Relaxed surfaces of Ba2HfTiO6 (Fm-3m)

Miller indices refer to the conventional cell with roughly a = 8.1 Å. A slab's termination, or an adsorbate's site, needn't be the most stable one. Unless it was free, the lattice is the bulk crystal's, which may come from another functional.

A (100) slab (6 Ba, 3 Hf, 18 O and 3 Ti atoms), relaxed in r2SCAN with the first 10 atoms held:
30
Lattice="5.773 0 0 0 5.773 0 0 0 26.0573" pbc="T T F"
Ti 0 0 11.982
O 1.407 1.407 11.982
O 4.366 1.407 11.982
Hf 2.886 2.886 11.982
O 1.407 4.366 11.982
O 4.366 4.366 11.982
O 0 0 13.971
Ba 2.886 0 14.023
Ba 0 2.886 14.023
O 2.886 2.886 14.075
O 1.487 1.487 7.922
O 4.286 1.487 7.922
O 1.487 4.286 7.922
O 4.286 4.286 7.922
Hf 0 0 7.958
Ti 2.886 2.886 8.041
Ba 2.886 0 9.829
Ba 0 2.886 9.829
O 0 0 9.934
O 2.886 2.886 9.891
Hf 0 0 16.103
O 1.477 1.477 16.11
O 4.296 1.477 16.11
Ti 2.886 2.886 16.148
O 1.477 4.296 16.11
O 4.296 4.296 16.11
Ba 2.886 0 18.01
Ba 0 2.886 18.01
O 2.886 2.886 18.032
O 0 0 18.148

A (210) slab (12 Ba, 6 Hf, 36 O and 6 Ti atoms), relaxed in r2SCAN:
60
Lattice="8.1642 0 0 -4.0821 9.1279 0 0 0 26.7535" pbc="T T F"
O 0.699 6.549 7.096
Ba 1.922 8.552 7.726
O 3.08 4.755 8.028
O -2.209 5.414 8.46
Hf -0.283 5.942 8.582
O -0.167 1.172 8.839
O 4.249 1.013 8.914
Ti 4.188 5.63 8.974
Ba 2.073 2.721 9.365
O 3.75 7.385 9.465
Ba 6.2 2.828 9.748
O 0.013 7.447 9.791
O 0.282 4.558 9.865
Hf 0.006 0.113 10.446
Ti 4.077 0.184 10.481
O 2.062 0.063 10.644
O 4.107 4.749 10.609
O 6.057 0.065 10.732
O 4.049 1.881 11.478
Ba 1.917 6.446 11.498
O -0.014 1.911 11.622
Ba -1.974 6.501 11.627
O 1.964 3.724 12.434
O 6.21 3.736 12.356
Hf 4.058 3.671 12.459
O 4.096 8.12 12.466
O -0.039 8.232 12.531
Ti 0.033 3.547 12.628
O -0.023 5.44 13.229
Ba 2.099 0.92 13.371
Ba 6.065 0.905 13.382
O 4.105 5.514 13.524
Ti 4.049 7.407 14.126
O 4.121 2.722 14.223
O -0.014 2.833 14.287
O 2.118 7.229 14.319
Hf 0.024 7.282 14.295
O -2.128 7.218 14.398
Ba 6.056 4.452 15.126
O 4.096 9.043 15.131
Ba 2.166 4.507 15.255
O 0.034 9.072 15.275
O 2.108 1.76 16.021
O 6.102 1.763 16.11
O -0.025 6.204 16.145
Ti 4.087 1.642 16.272
Hf -0.006 1.713 16.308
O 3.8 6.396 16.889
O 4.069 3.507 16.962
Ba -2.118 8.125 17.005
O 0.332 3.569 17.288
Ba 2.009 8.233 17.389
O 3.915 0.812 17.84
Ti -0.106 5.323 17.78
O 0.167 0.654 17.915
Hf 4.365 5.011 18.172
O -1.873 5.539 18.294
O 1.002 6.198 18.725
Ba 2.16 2.401 19.027
O 3.383 4.405 19.657

A (211) slab (14 Ba, 7 Hf, 42 O and 7 Ti atoms), relaxed in r2SCAN:
70
Lattice="5.773 0 0 0 14.1409 0 0 0 27.5081" pbc="T T F"
O 5.692 13.078 7.492
O 5.688 6.154 7.651
Ba 5.687 10.812 8.465
Ba 5.69 3.763 8.614
Hf 5.69 0.135 8.939
O 2.803 3.715 8.941
O 2.815 10.874 8.898
Ti 5.691 7.192 9.025
O 1.428 1.282 9.454
O 4.179 1.283 9.451
O 1.364 8.247 9.461
O 4.245 8.244 9.465
Ti 2.804 2.5 10.226
Hf 2.804 9.533 10.28
O 5.693 5.908 10.367
O 5.689 12.933 10.372
Ba 2.805 5.926 10.482
Ba 2.803 13.006 10.477
O 1.366 3.523 11.216
O 4.242 3.524 11.215
O 1.3 10.631 11.297
O 4.311 10.629 11.3
O 2.805 1.192 12.065
Ba 5.69 1.213 12.142
Hf 5.691 4.671 12.097
O 2.804 8.205 12.139
Ti 5.69 11.729 12.083
Ba 5.69 8.297 12.155
O 1.389 5.918 12.92
O 4.22 5.918 12.92
O 1.313 12.933 12.864
O 4.296 12.932 12.864
Ba 2.804 3.518 13.744
O 5.692 10.645 13.716
Hf 2.804 0 13.754
O 5.692 3.496 13.792
Ti 2.804 7.07 13.754
Ba 2.804 10.623 13.764
O 1.313 1.208 14.644
O 4.296 1.208 14.644
O 1.389 8.223 14.588
O 4.22 8.223 14.588
Ti 5.69 2.412 15.425
Ba 5.69 5.844 15.353
O 2.804 5.935 15.369
Hf 5.691 9.47 15.411
O 2.805 12.949 15.443
Ba 5.69 12.928 15.367
O 1.3 3.51 16.211
O 4.311 3.512 16.208
O 1.366 10.618 16.292
O 4.242 10.617 16.294
Ba 2.803 1.135 17.031
Ba 2.805 8.215 17.026
O 5.689 1.208 17.136
O 5.693 8.233 17.141
Hf 2.804 4.608 17.228
Ti 2.804 11.641 17.282
O 1.364 5.893 18.047
O 4.245 5.897 18.043
O 1.428 12.859 18.054
O 4.179 12.858 18.057
Ti 5.691 6.949 18.483
O 2.815 3.267 18.61
O 2.803 10.426 18.567
Hf 5.69 14.006 18.569
Ba 5.69 10.378 18.894
Ba 5.687 3.328 19.043
O 5.688 7.987 19.857
O 5.692 1.063 20.016

A (110) slab (8 Ba, 4 Hf, 24 O and 4 Ti atoms), relaxed in r2SCAN:
40
Lattice="5.773 0 0 0 8.1642 0 0 0 27.4195" pbc="T T F"
O 1.762 0 8.248
O 4.341 4.082 8.27
Ba 2.945 2.067 9.24
Ba 2.945 6.097 9.24
O 0.035 2.078 9.425
O 0.035 6.086 9.425
Hf 0.28 0 9.456
Ti 5.576 4.082 9.507
O 1.645 4.082 10.554
O 4.161 0 10.696
O 4.523 4.082 10.993
O 1.374 0 11.054
Ti 3.007 0 12.218
O 2.915 1.988 12.241
Hf 2.823 4.082 12.239
O 2.915 6.176 12.241
Ba 0.021 2.031 12.311
Ba 0.021 6.133 12.311
O 4.381 0 13.566
O 1.328 4.082 13.612
O 1.559 0 13.808
O 4.279 4.082 13.854
Ba 2.865 2.051 15.108
Ba 2.865 6.113 15.108
Hf 0.064 0 15.181
O 5.745 2.094 15.178
Ti 5.652 4.082 15.202
O 5.745 6.07 15.178
O 4.137 0 16.426
O 1.512 4.082 16.365
O 4.498 4.082 16.724
O 1.241 0 16.865
Ti 3.084 0 17.912
O 2.851 2.004 17.995
Hf 2.607 4.082 17.964
O 2.851 6.161 17.995
Ba 5.715 2.015 18.18
Ba 5.715 6.149 18.18
O 4.319 0 19.149
O 1.125 4.082 19.171

A (100) slab (12 Ba, 6 Hf, 36 O and 6 Ti atoms), relaxed in r2SCAN:
60
Lattice="5.773 0 0 0 11.546 0 0 0 28.1503" pbc="T T F"
O 0 0.236 7.903
O 2.886 2.668 7.993
Ba 0 2.786 8.038
Ba 2.886 0.034 8.054
Ti 2.886 2.958 9.761
O 1.404 4.301 9.833
O 4.369 4.301 9.833
O 1.557 10.041 9.887
O 4.216 10.041 9.887
Hf 0 11.436 9.85
O 1.474 1.458 9.998
O 4.299 1.458 9.998
O 1.489 7.261 10.048
O 4.284 7.261 10.048
Hf 0 5.84 10.109
Ti 2.886 8.601 10.208
Ba 0 2.793 11.934
Ba 2.886 0.055 11.987
O 2.886 2.99 11.982
O 0 5.713 12.049
Ba 2.886 5.724 11.996
O 2.886 8.691 12.005
Ba 0 8.722 12.058
O 0 11.473 12.087
O 1.412 1.423 14.037
O 4.361 1.423 14.037
Hf 2.886 2.889 13.969
O 1.396 7.158 14.024
O 4.377 7.158 14.024
Ti 0 0 14.075
O 1.396 4.388 14.126
O 4.377 4.388 14.126
Ti 0 5.773 14.075
O 1.412 10.123 14.113
O 4.361 10.123 14.113
Hf 2.886 8.657 14.181
O 0 0.073 16.064
Ba 0 2.824 16.093
O 2.886 2.855 16.145
O 0 5.833 16.101
Ba 2.886 5.822 16.155
O 2.886 8.556 16.168
Ba 0 8.753 16.216
Ba 2.886 11.491 16.164
Ti 2.886 2.945 17.943
Hf 0 5.706 18.041
O 1.489 4.285 18.102
O 4.284 4.285 18.102
O 1.474 10.087 18.152
O 4.299 10.087 18.152
Hf 0 0.11 18.3
O 1.557 1.505 18.263
O 4.216 1.505 18.263
O 1.404 7.245 18.318
O 4.369 7.245 18.318
Ti 2.886 8.588 18.389
Ba 0 8.76 20.112
Ba 2.886 11.512 20.097
O 2.886 8.878 20.158
O 0 11.31 20.247
